Relaxed structures: CaInO2Cl

One point defect at a time was put into CaInO2Cl: O vacancy (next to 1 Ca and 3 In); Cl vacancy; In vacancy. The perfect cell has 30 atoms. Its lattice was held, and the atoms relaxed.

CaInO2Cl (C2/m), relaxed in r2SCAN+rVV10:
{"group": "C2/m", "cell": {"a": 11.042, "b": 3.968, "c": 8.346, "beta": 102.74}, "sites": [["Ca", "4i", 0.114, 0, 0.3003], ["Cl", "4i", 0.1653, 0, 0.6379], ["In", "4i", 0.134, 0.5, 0.9756], ["O", "4i", 0.037, 0.5, 0.1829], ["O", "4i", 0.1823, 0, 0.0583]]}

A neutral O vacancy (next to 1 Ca and 3 In) in CaInO2Cl (C2/m), 30-atom cell, relaxed in r2SCAN:
29
Lattice="5.5526 -5.9547 0.1138 -5.5526 -5.9547 -0.1138 2.1192 0 -8.1972" pbc="T T T"
In 0.572 -9.938 -8.068
In 0.572 -1.972 -8.068
In 0.518 -5.955 -8.014
O 4.011 -7.995 -7.716
O 4.011 -3.915 -7.716
O 2.151 -10.018 -6.712
O 2.141 -5.955 -6.708
O 2.151 -1.892 -6.712
Ca 2.789 -7.968 -5.77
Ca 2.789 -3.941 -5.77
Ca -2.898 -5.955 -5.703
Cl -0.533 -7.908 -5.228
Cl 5.102 -5.955 -5.152
Cl -0.533 -4.001 -5.228
Cl 2.644 -7.935 -3.014
Cl -2.942 -5.955 -3.043
Cl 2.644 -3.975 -3.014
Ca -0.587 -7.95 -2.449
Ca 4.856 -5.955 -2.38
Ca -0.587 -3.96 -2.449
O -0.004 -9.965 -1.471
O -0.049 -5.955 -1.474
O -0.004 -1.945 -1.471
O -1.876 -7.957 -0.529
O -1.876 -3.952 -0.529
O 3.59 -5.955 -0.429
In 1.568 -10.08 -0.117
In 1.503 -5.955 -0.136
In 1.568 -1.83 -0.117

A neutral O vacancy (next to 1 Ca and 3 In) in CaInO2Cl (C2/m), 30-atom cell, relaxed in PBEsol:
29
Lattice="5.5684 -5.9106 0.0972 -5.5684 -5.9106 -0.0972 2.1489 0 -8.1585" pbc="T T T"
In 0.599 -9.854 -8.014
In 0.576 -5.911 -7.952
In 0.599 -1.967 -8.014
O 4.057 -7.945 -7.684
O 4.057 -3.876 -7.684
O 2.177 -9.936 -6.661
O 2.202 -5.911 -6.658
O 2.177 -1.886 -6.661
Ca 2.88 -7.913 -5.739
Ca -2.877 -5.911 -5.651
Ca 2.88 -3.908 -5.739
Cl -0.561 -7.825 -5.204
Cl -0.561 -3.996 -5.204
Cl 5.135 -5.911 -5.135
Cl 2.701 -7.881 -3.014
Cl -2.927 -5.911 -3.008
Cl 2.701 -3.941 -3.014
Ca -0.637 -7.888 -2.445
Ca 4.843 -5.911 -2.385
Ca -0.637 -3.933 -2.445
O -0.021 -9.881 -1.474
O -0.047 -5.911 -1.484
O -0.021 -1.94 -1.474
O -1.901 -7.877 -0.529
O -1.901 -3.944 -0.529
O 3.598 -5.911 -0.448
In 1.514 -5.911 -0.158
In 1.556 -10.034 -0.124
In 1.556 -1.787 -0.124

A neutral O vacancy (next to 1 Ca and 3 In) in CaInO2Cl (C2/m), 30-atom cell, relaxed in r2SCAN+rVV10:
29
Lattice="5.5191 -5.9517 0.1467 -5.5191 -5.9517 -0.1467 2.0555 0 -8.0886" pbc="T T T"
In 0.514 -9.941 -7.952
In 0.514 -1.962 -7.952
In 0.438 -5.952 -7.902
O 3.918 -7.987 -7.605
O 3.918 -3.916 -7.605
O 2.096 -10.019 -6.606
O 2.06 -5.952 -6.602
O 2.096 -1.884 -6.606
Ca 2.683 -7.961 -5.675
Ca -2.891 -5.952 -5.658
Ca 2.683 -3.943 -5.675
Cl -0.528 -7.926 -5.194
Cl -0.528 -3.977 -5.194
Cl 5.027 -5.952 -5.094
Cl -2.953 -5.952 -3.011
Cl 2.584 -7.933 -2.93
Cl 2.584 -3.971 -2.93
Ca -0.554 -7.95 -2.43
Ca -0.554 -3.953 -2.43
Ca 4.836 -5.952 -2.339
O -0.002 -9.968 -1.471
O -0.06 -5.952 -1.472
O -0.002 -1.936 -1.471
O -1.847 -7.964 -0.528
O -1.847 -3.939 -0.528
O 3.572 -5.952 -0.401
In 1.567 -10.064 -0.123
In 1.486 -5.952 -0.134
In 1.567 -1.84 -0.123

A neutral Cl vacancy in CaInO2Cl (C2/m), 30-atom cell, relaxed in r2SCAN:
29
Lattice="5.5526 -5.9547 0.1138 -5.5526 -5.9547 -0.1138 2.1192 0 -8.1972" pbc="T T T"
In 0.587 -9.887 -8.102
In 0.621 -5.955 -8.063
In 0.587 -2.022 -8.102
O 4.042 -7.977 -7.665
O -1.489 -5.955 -7.72
O 4.042 -3.932 -7.665
O 2.111 -9.909 -6.715
O 2.161 -5.955 -6.657
O 2.111 -2.001 -6.715
Ca -2.869 -5.955 -5.899
Ca 2.81 -7.971 -5.731
Ca 2.81 -3.938 -5.731
Cl -0.745 -7.836 -5.091
Cl -0.745 -4.074 -5.091
Cl 5.212 -5.955 -5.046
Cl 2.523 -7.897 -2.998
Cl 2.523 -4.012 -2.998
Ca -0.376 -7.977 -2.428
Ca 4.686 -5.955 -2.367
Ca -0.376 -3.932 -2.428
O 0.002 -10.01 -1.542
O 0.029 -5.955 -1.496
O 0.002 -1.899 -1.542
O -1.907 -7.91 -0.662
O -1.907 -4 -0.662
O 3.623 -5.955 -0.371
In 1.541 -9.963 -0.154
In 1.541 -1.946 -0.154
In 1.543 -5.955 -0.082

A neutral Cl vacancy in CaInO2Cl (C2/m), 30-atom cell, relaxed in PBEsol:
29
Lattice="5.5684 -5.9106 0.0972 -5.5684 -5.9106 -0.0972 2.1489 0 -8.1585" pbc="T T T"
In 0.623 -9.801 -8.067
In 0.623 -2.02 -8.067
In 0.66 -5.911 -8.01
O 4.101 -7.927 -7.61
O -1.454 -5.911 -7.647
O 4.101 -3.895 -7.61
O 2.141 -9.826 -6.675
O 2.141 -1.995 -6.675
O 2.204 -5.911 -6.607
Ca -2.862 -5.911 -5.864
Ca 2.873 -7.914 -5.693
Ca 2.873 -3.907 -5.693
Cl -0.797 -7.76 -5.033
Cl 5.228 -5.911 -5.03
Cl -0.797 -4.062 -5.033
Cl 2.52 -7.823 -2.991
Cl 2.52 -3.999 -2.991
Ca -0.357 -7.914 -2.418
Ca 4.674 -5.911 -2.38
Ca -0.357 -3.907 -2.418
O 0.005 -9.943 -1.556
O 0.005 -1.879 -1.556
O 0.042 -5.911 -1.491
O -1.923 -7.838 -0.701
O -1.923 -3.983 -0.701
O 3.632 -5.911 -0.392
In 1.544 -9.893 -0.167
In 1.544 -1.929 -0.167
In 1.556 -5.911 -0.08

A neutral Cl vacancy in CaInO2Cl (C2/m), 30-atom cell, relaxed in r2SCAN+rVV10:
29
Lattice="5.5191 -5.9517 0.1467 -5.5191 -5.9517 -0.1467 2.0555 0 -8.0886" pbc="T T T"
In 0.525 -9.894 -7.964
In 0.555 -5.952 -7.957
In 0.525 -2.01 -7.964
O 3.942 -7.967 -7.565
O -1.546 -5.952 -7.647
O 3.942 -3.936 -7.565
O 2.057 -9.917 -6.591
O 2.089 -5.952 -6.562
O 2.057 -1.986 -6.591
Ca -2.876 -5.952 -5.804
Ca 2.711 -7.957 -5.636
Ca 2.711 -3.946 -5.636
Cl -0.674 -7.863 -5.11
Cl -0.674 -4.04 -5.11
Cl 5.101 -5.952 -5.008
Cl 2.515 -7.916 -2.909
Cl 2.515 -3.987 -2.909
Ca -0.41 -7.982 -2.424
Ca -0.41 -3.922 -2.424
Ca 4.678 -5.952 -2.319
O -0.01 -10.001 -1.527
O 0.007 -5.952 -1.512
O -0.01 -1.902 -1.527
O -1.883 -7.917 -0.629
O -1.883 -3.986 -0.629
O 3.604 -5.952 -0.334
In 1.53 -9.955 -0.153
In 1.53 -1.948 -0.153
In 1.523 -5.952 -0.105

A neutral In vacancy in CaInO2Cl (C2/m), 30-atom cell, spin-polarized, relaxed in r2SCAN:
29
Lattice="5.5526 -5.9547 0.1138 -5.5526 -5.9547 -0.1138 2.1192 0 -8.1972" pbc="T T T"
In 0.595 -9.959 -8.049
In 0.595 -1.951 -8.049
O -1.593 -5.955 -7.883
O 3.99 -7.942 -7.656
O 3.99 -3.968 -7.656
O 2.201 -10.062 -6.752
O 2.201 -1.847 -6.752
O 2.332 -5.955 -6.426
Ca -2.553 -5.955 -5.785
Ca 2.749 -8.122 -5.698
Ca 2.749 -3.788 -5.698
Cl -0.505 -7.997 -5.192
Cl 4.817 -5.955 -5.163
Cl -0.505 -3.912 -5.192
Cl -2.928 -5.955 -3.091
Cl 2.557 -7.956 -2.948
Cl 2.557 -3.953 -2.948
Ca -0.758 -7.991 -2.43
Ca 4.812 -5.955 -2.379
Ca -0.758 -3.918 -2.43
O 0.166 -5.955 -1.681
O -0.014 -9.975 -1.515
O -0.014 -1.935 -1.515
O -1.873 -8.006 -0.521
O -1.873 -3.904 -0.521
O 3.556 -5.955 -0.428
In 1.623 -9.91 -0.266
In 1.623 -1.999 -0.266
In 1.458 -5.955 -0.035

A neutral In vacancy in CaInO2Cl (C2/m), 30-atom cell, spin-polarized, relaxed in PBEsol:
29
Lattice="5.5684 -5.9106 0.0972 -5.5684 -5.9106 -0.0972 2.1489 0 -8.1585" pbc="T T T"
In 0.59 -9.885 -7.975
In 0.59 -1.936 -7.975
O -1.516 -5.911 -7.849
O 4.028 -7.919 -7.633
O 4.028 -3.902 -7.633
O 2.207 -9.977 -6.698
O 2.207 -1.844 -6.698
O 2.529 -5.911 -6.321
Ca -2.455 -5.911 -5.801
Ca 2.819 -8.067 -5.652
Ca 2.819 -3.754 -5.652
Cl -0.476 -7.957 -5.172
Cl 4.798 -5.911 -5.154
Cl -0.476 -3.865 -5.172
Cl -2.907 -5.911 -3.116
Cl 2.627 -7.953 -2.932
Cl 2.627 -3.868 -2.932
Ca -0.721 -7.827 -2.422
Ca 4.7 -5.911 -2.366
Ca -0.721 -3.994 -2.422
O 0.179 -5.911 -1.705
O -0.076 -9.878 -1.502
O -0.076 -1.943 -1.502
O -1.898 -7.934 -0.532
O -1.898 -3.888 -0.532
O 3.52 -5.911 -0.419
In 1.589 -9.88 -0.27
In 1.589 -1.941 -0.27
In 1.392 -5.911 -0.085

A neutral In vacancy in CaInO2Cl (C2/m), 30-atom cell, spin-polarized, relaxed in r2SCAN+rVV10:
29
Lattice="5.5191 -5.9517 0.1467 -5.5191 -5.9517 -0.1467 2.0555 0 -8.0886" pbc="T T T"
In 0.535 -9.962 -7.936
In 0.535 -1.941 -7.936
O -1.613 -5.952 -7.803
O 3.895 -7.939 -7.552
O 3.895 -3.964 -7.552
O 2.142 -10.075 -6.644
O 2.142 -1.828 -6.644
O 2.236 -5.952 -6.326
Ca -2.564 -5.952 -5.715
Ca 2.64 -8.117 -5.615
Ca 2.64 -3.786 -5.615
Cl -0.511 -8.009 -5.162
Cl -0.511 -3.894 -5.162
Cl 4.736 -5.952 -5.106
Cl -2.934 -5.952 -3.036
Cl 2.507 -7.96 -2.871
Cl 2.507 -3.944 -2.871
Ca -0.727 -7.995 -2.411
Ca -0.727 -3.908 -2.411
Ca 4.792 -5.952 -2.339
O 0.158 -5.952 -1.693
O -0.011 -9.98 -1.511
O -0.011 -1.924 -1.511
O -1.834 -7.998 -0.502
O -1.834 -3.906 -0.502
O 3.529 -5.952 -0.405
In 1.626 -9.91 -0.266
In 1.626 -1.993 -0.266
In 1.431 -5.952 -0.038
